Relaxed crystal structures

MgZn4O5 (I-4), relaxed in r2SCAN+rVV10:
{"group": "I-4", "cell": {"a": 7.183, "c": 4.545}, "sites": [["Mg", "2a", 0, 0, 0], ["Zn", "8g", 0.1, 0.3, 0.5018], ["O", "2c", 0, 0.5, 0.25], ["O", "8g", 0.0996, 0.8016, 0.7515]]}

MgBr2 (P42/nmc), relaxed in r2SCAN+rVV10:
{"group": "P4_2/nmc", "origin": 1, "cell": {"a": 4.029, "c": 11.416}, "sites": [["Mg", "2a", 0, 0, 0], ["Br", "4d", 0, 0.5, 0.1302]]}

MgS5Br4 (P1), relaxed in r2SCAN+rVV10:
{"group": "P1", "cell": {"a": 4.14, "b": 8.221, "c": 16.852, "alpha": 90.41, "beta": 89.68, "gamma": 89.84}, "sites": [["Mg", "1a", 0, 0, 0], ["Mg", "1a", 0.0127, 0.5067, 0.0122], ["Br", "1a", 0.4977, 0.0022, 0.085], ["Br", "1a", 0.5108, 0.5087, 0.0972], ["Br", "1a", 0.0062, 0.2601, 0.9231], ["Br", "1a", 0.0102, 0.7438, 0.9182], ["Br", "1a", 1.008, 0.2121, 0.2497], ["S", "1a", 0.7743, 0.4165, 0.3178], ["S", "1a", 0.5204, 0.3115, 0.4043], ["S", "1a", 0.7855, 0.3114, 0.5092], ["S", "1a", 0.6069, 0.5218, 0.5666], ["S", "1a", 0.3121, 0.4523, 0.6536], ["Br", "1a", 0.5999, 0.4609, 0.7658], ["Br", "1a", 0.1166, 0.7932, 0.244], ["S", "1a", -0.1782, 0.8052, 0.3561], ["S", "1a", 0.1104, 0.7336, 0.4433], ["S", "1a", 0.2857, 0.9428, 0.5017], ["S", "1a", 0.0155, 0.9405, 0.6066], ["S", "1a", 0.2682, 0.8371, 0.6934], ["Br", "1a", 0.4894, 1.0441, 0.7615]]}

MgS2Br4 (P21212), relaxed in r2SCAN+rVV10:
{"group": "P2_12_12", "cell": {"a": 5.705, "b": 5.867, "c": 12.894}, "sites": [["Mg", "2b", 0, 0.5, 0.0035], ["Br", "4c", 0.7481, 0.2445, 0.1127], ["Br", "4c", 0.2863, 0.2766, 0.3078], ["S", "4c", 0.0132, 0.1636, 0.4242]]}

MgBr4Cl5 (P1), relaxed in r2SCAN+rVV10:
{"group": "P1", "cell": {"a": 3.764, "b": 3.766, "c": 42.61, "alpha": 93.94, "beta": 90.84, "gamma": 61.39}, "sites": [["Mg", "1a", 0, 0, 0], ["Mg", "1a", 0.7286, 0.3713, 0.5488], ["Cl", "1a", 0.6589, -0.3051, 0.0305], ["Cl", "1a", 0.3405, 0.3062, 0.9695], ["Cl", "1a", 1.0683, 0.6781, 0.5184], ["Cl", "1a", 0.3863, 0.0674, 0.5793], ["Cl", "1a", 1.107, 0.4092, 0.1448], ["Cl", "1a", 0.6069, -0.0357, 0.2017], ["Cl", "1a", 1.0714, 0.5976, 0.347], ["Cl", "1a", 0.5431, 0.1551, 0.4039], ["Cl", "1a", 0.7854, 0.7279, 0.6938], ["Cl", "1a", 0.2747, 0.2697, 0.7508], ["Br", "1a", 0.3462, 0.1153, 0.0991], ["Br", "1a", 0.8653, 0.7387, 0.2473], ["Br", "1a", 1.3524, 0.2876, 0.3014], ["Br", "1a", 0.7662, -0.0491, 0.4496], ["Br", "1a", 1.0409, 0.4504, 0.6481], ["Br", "1a", 0.529, 0.0426, 0.7964], ["Br", "1a", 1.0093, 0.5943, 0.8507], ["Br", "1a", 0.7207, -0.0933, 0.8998]]}

MgCl2 (P-4m2), relaxed in r2SCAN+rVV10:
{"group": "P-4m2", "cell": {"a": 3.853, "c": 5.222}, "sites": [["Mg", "1a", 0, 0, 0], ["Cl", "2g", 0, 0.5, 0.2558]]}

Pb4MgO5 (I-4), relaxed in r2SCAN+rVV10:
{"group": "I-4", "cell": {"a": 8.718, "c": 4.794}, "sites": [["Mg", "2a", 0, 0, 0], ["Pb", "8g", 0.8788, 0.3177, 0.5007], ["O", "2c", 0, 0.5, 0.25], ["O", "8g", 0.0299, 0.1893, 0.2212]]}

MgZn4O5 (P42/m), relaxed in r2SCAN+rVV10:
{"group": "P4_2/m", "cell": {"a": 12.26, "c": 3.26}, "sites": [["Mg", "4j", 0.7644, 0.2098, 0], ["Zn", "4j", 0.1634, 0.0078, 0], ["Zn", "4j", 0.5638, 0.8091, 0], ["Zn", "4j", 0.9632, 0.6096, 0], ["Zn", "4j", 0.364, 0.4079, 0], ["O", "4j", 0.0898, 0.8613, 0], ["O", "4j", 0.4886, 0.6637, 0], ["O", "4j", 0.8905, 0.4626, 0], ["O", "4j", 0.2897, 0.2623, 0], ["O", "4j", 0.6901, 0.0663, 0]]}

MgBe4O5 (I-4), relaxed in r2SCAN+rVV10:
{"group": "I-4", "cell": {"a": 6.206, "c": 3.984}, "sites": [["Mg", "2a", 0, 0, 0], ["Be", "8g", 0.0967, 0.3059, 0.5059], ["O", "2c", 0, 0.5, 0.25], ["O", "8g", 0.1143, 0.7801, 0.714]]}

MgS5Cl4 (P1), relaxed in r2SCAN+rVV10:
{"group": "P1", "cell": {"a": 4.07, "b": 7.984, "c": 15.768, "alpha": 91.76, "beta": 89.67, "gamma": 89.84}, "sites": [["Mg", "1a", 0, 0, 0], ["Mg", "1a", 0.0141, 0.5072, 0.0145], ["Cl", "1a", 0.4979, 0.0023, 0.0772], ["Cl", "1a", 0.5123, 0.5165, 0.0914], ["Cl", "1a", 0.0032, 0.2578, 0.931], ["Cl", "1a", 0.0086, 0.7392, 0.9253], ["Cl", "1a", 1.0199, 0.2248, 0.2331], ["S", "1a", 0.7856, 0.414, 0.3037], ["S", "1a", 0.5354, 0.3009, 0.3944], ["S", "1a", 0.8031, 0.3049, 0.507], ["S", "1a", 0.6087, 0.5176, 0.5718], ["S", "1a", 0.3176, 0.4382, 0.6645], ["Cl", "1a", 0.5966, 0.4428, 0.7731], ["Cl", "1a", 0.1175, 0.8062, 0.2382], ["S", "1a", 0.8323, 0.8153, 0.347], ["S", "1a", 0.1139, 0.7298, 0.4393], ["S", "1a", 0.3081, 0.9396, 0.5062], ["S", "1a", 0.0347, 0.9405, 0.6188], ["S", "1a", 0.2867, 0.8325, 0.7105], ["Cl", "1a", 0.5017, 0.0286, 0.7798]]}
